Relaxed structures: Fm-3m RbBr(100) on P2/c InNbO4(11-1)

4 cells of RbBr(100) on 2 of InNbO4(11-1), with [001] along [101]; the film is strained by +2.9% and −1.6% in the plane and +0.2% along its normal. The learned potential PET-MAD placed the film on the substrate, for up to three pairs of terminations. DFT then relaxed up to 6 Å on each side of the interface, with the rest of the substrate held and the rest of the film rigid, and the same atoms of each slab alone.

The interface (24 Br, 24 In, 24 Nb, 96 O and 24 Rb atoms), relaxed in r2SCAN+rVV10:
192
Lattice="7.0076 0 0 -0.4238 13.5831 0 0 0 50.4" pbc="T T F"
O 1.975 0.881 6.859
O 5.267 7.673 6.859
O 4.653 0.945 6.975
O 0.938 7.737 6.975
O 0.054 2.971 7.092
O 3.346 9.763 7.092
In 5.079 2.922 7.687
O 3.008 3.462 7.665
O 5.282 5.137 7.681
In 1.363 9.713 7.687
O 6.3 10.253 7.665
O 1.566 11.928 7.681
Nb 6.755 6.6 7.814
Nb 3.039 13.391 7.814
Nb 1.466 2.264 7.975
Nb 4.758 9.056 7.975
In 3.286 5.564 8.225
In 6.577 12.356 8.225
O 1.164 5.489 8.554
O 4.456 12.281 8.554
O 0.148 0.765 8.881
O 3.44 7.556 8.881
O 2.968 0.903 9.209
O 6.26 7.694 9.209
O 5.294 2.723 9.798
O 1.578 9.514 9.798
O 1.073 2.823 9.922
O 4.365 9.614 9.922
O 3.444 4.837 10.249
O -0.272 11.629 10.249
Nb 6.754 1.394 10.709
In 1.346 4.743 10.721
Nb 3.039 8.186 10.709
In 4.638 11.535 10.721
O 6.276 5.279 10.86
O 2.56 12.071 10.86
O 5.327 0.169 11.002
O 1.611 6.96 11.002
Nb 4.884 4.047 11.19
Nb 1.168 10.839 11.19
In 3.247 0.681 11.251
In 6.54 7.473 11.251
O 1.132 0.583 11.699
O 4.424 7.375 11.699
O 3.445 2.637 11.948
O -0.271 9.429 11.948
O 6.268 2.737 12.11
O 2.553 9.528 12.11
O 1.587 4.571 12.848
O 4.879 11.362 12.848
O 4.411 4.67 13.01
O 0.695 11.462 13.01
O 6.732 6.735 13.266
O 3.017 13.527 13.266
Nb 2.999 3.241 13.778
In 4.645 6.62 13.788
Nb 6.291 10.033 13.778
In 0.929 13.412 13.788
O 6.273 0.347 13.921
O 2.557 7.138 13.921
O 1.583 2.036 14.069
O 4.874 8.828 14.069
In 6.503 2.554 14.201
Nb 1.141 5.933 14.211
In 2.787 9.346 14.201
Nb 4.433 12.725 14.211
O 4.415 2.439 14.723
O 0.699 9.231 14.723
O 6.737 4.504 14.98
O 3.021 11.296 14.98
O 2.553 4.604 15.142
O 5.845 11.395 15.142
O 4.879 6.438 15.88
O 1.163 13.229 15.88
O 0.695 6.537 16.042
O 3.987 13.329 16.042
O 6.732 1.811 16.299
O 3.017 8.602 16.299
In 4.645 1.696 16.82
Nb 6.291 5.108 16.81
In 0.929 8.487 16.82
Nb 2.575 11.899 16.81
O 2.557 2.213 16.953
O 5.849 9.005 16.953
O 4.875 3.903 17.101
O 1.159 10.694 17.101
Nb 1.141 1.008 17.244
In 2.787 4.421 17.233
Nb 4.433 7.8 17.244
In 6.079 11.212 17.233
O 0.699 4.306 17.755
O 3.991 11.097 17.755
O 3.021 6.371 18.012
O 6.313 13.162 18.012
O 5.845 6.47 18.174
O 2.129 13.262 18.174
O 4.895 1.524 18.919
O 1.158 8.297 18.91
O 0.69 1.611 19.061
O 3.976 8.395 19.078
O 3.031 3.676 19.327
O 6.303 10.473 19.324
In 0.907 3.572 19.73
Nb 6.261 0.231 19.84
In 4.209 10.352 19.823
Nb 2.559 6.961 19.851
O 5.835 4.071 20.006
O 2.123 10.863 20.025
O 1.134 5.759 20.193
O 4.466 12.555 20.159
Nb 4.409 2.866 20.328
In 6.03 6.285 20.3
Nb 0.684 9.642 20.282
In 2.398 13.063 20.284
O 0.302 12.985 20.721
O 3.939 6.178 20.855
O 6.258 8.255 21.016
O 3.082 1.411 21.062
O 2.105 8.309 21.211
O 5.861 1.509 21.273
O 1.199 3.269 21.747
O 4.459 10.239 21.911
O 3.973 3.513 22.13
O 0.27 10.255 22.122
O 6.239 5.564 22.4
O 2.564 12.308 22.516
In 0.412 12.265 22.696
Nb 5.842 8.798 22.931
Nb 2.671 1.998 22.959
Nb 0.664 4.462 23.045
In 4.163 5.441 23.013
O 1.192 0.775 23.262
O 2.061 5.879 23.328
O 4.337 7.625 23.337
In 2.226 8.077 23.304
Nb 3.915 11.265 23.402
O 5.487 12.682 23.391
In 6.136 1.313 23.478
O 0.217 7.985 23.751
O 4.091 1.323 23.891
O 6.487 3.401 23.983
O 2.105 3.334 24.14
O 2.714 9.991 24.059
O 5.456 10.117 24.238
Br 4.385 5.23 25.781
Rb 0.184 11.383 26.209
Br 3.592 12.12 26.189
Br -0.021 1.238 26.401
Rb 0.754 4.775 26.436
Rb 4.348 8.617 26.373
Rb 3.56 1.881 26.488
Br 1.042 8.108 26.767
Br 0.248 11.715 29.733
Rb 3.747 11.824 29.686
Rb 0.423 1.485 29.791
Br 3.933 1.671 29.844
Br 0.56 4.88 29.804
Rb 4.07 5.072 29.761
Br 4.099 8.433 29.841
Rb 0.566 8.34 29.926
Br 0.606 1.587 33.221
Rb 4.11 1.587 33.221
Rb 0.5 4.983 33.221
Br 4.004 4.983 33.221
Br 0.394 8.379 33.221
Rb 3.898 8.379 33.221
Rb 0.288 11.774 33.221
Br 3.792 11.774 33.221
Rb 0.606 1.587 36.654
Br 4.11 1.587 36.654
Br 0.5 4.983 36.654
Rb 4.004 4.983 36.654
Rb 0.394 8.379 36.654
Br 3.898 8.379 36.654
Br 0.288 11.774 36.654
Rb 3.792 11.774 36.654
Br 0.6 1.587 40.089
Rb 4.122 1.595 40.096
Rb 0.512 4.991 40.096
Br 3.998 4.983 40.089
Br 0.388 8.378 40.089
Rb 3.91 8.386 40.096
Rb 0.3 11.782 40.096
Br 3.786 11.774 40.089
Rb 0.607 1.587 43.512
Br 4.11 1.585 43.513
Br 0.5 4.981 43.513
Rb 4.005 4.982 43.512
Rb 0.395 8.378 43.512
Br 3.898 8.377 43.513
Br 0.288 11.773 43.513
Rb 3.793 11.774 43.512

The strained slab of Fm-3m RbBr(100) alone (24 Br and 24 Rb atoms), relaxed in r2SCAN+rVV10:
48
Lattice="7.0076 0 0 -0.4238 13.5831 0 0 0 30.24" pbc="T T F"
Br 0.616 1.589 6.542
Rb 0.525 4.984 6.55
Rb 4.124 1.59 6.551
Br 4.027 4.992 6.551
Br 0.414 8.385 6.551
Rb 3.913 8.385 6.552
Rb 0.286 11.781 6.555
Br 3.807 11.782 6.556
Rb 0.622 1.585 9.954
Br 4.124 1.591 9.965
Br 0.524 4.985 9.967
Rb 4.028 4.986 9.964
Rb 0.41 8.38 9.953
Br 3.908 8.381 9.969
Br 0.3 11.775 9.974
Rb 3.8 11.773 9.968
Br 0.616 1.589 13.406
Rb 4.119 1.589 13.406
Rb 0.51 4.985 13.406
Br 4.013 4.985 13.406
Br 0.404 8.381 13.406
Rb 3.907 8.381 13.406
Rb 0.298 11.777 13.406
Br 3.802 11.777 13.406
Rb 0.616 1.589 16.84
Br 4.119 1.589 16.84
Br 0.51 4.985 16.84
Rb 4.013 4.985 16.84
Rb 0.404 8.381 16.84
Br 3.907 8.381 16.84
Br 0.298 11.777 16.84
Rb 3.802 11.777 16.84
Br 0.61 1.589 20.274
Rb 4.131 1.597 20.282
Rb 0.522 4.993 20.282
Br 4.007 4.985 20.274
Br 0.398 8.381 20.274
Rb 3.92 8.389 20.282
Rb 0.31 11.785 20.282
Br 3.796 11.776 20.274
Rb 0.616 1.589 23.698
Br 4.119 1.588 23.698
Br 0.51 4.984 23.698
Rb 4.014 4.985 23.698
Rb 0.404 8.38 23.698
Br 3.907 8.379 23.698
Br 0.298 11.775 23.698
Rb 3.802 11.776 23.698
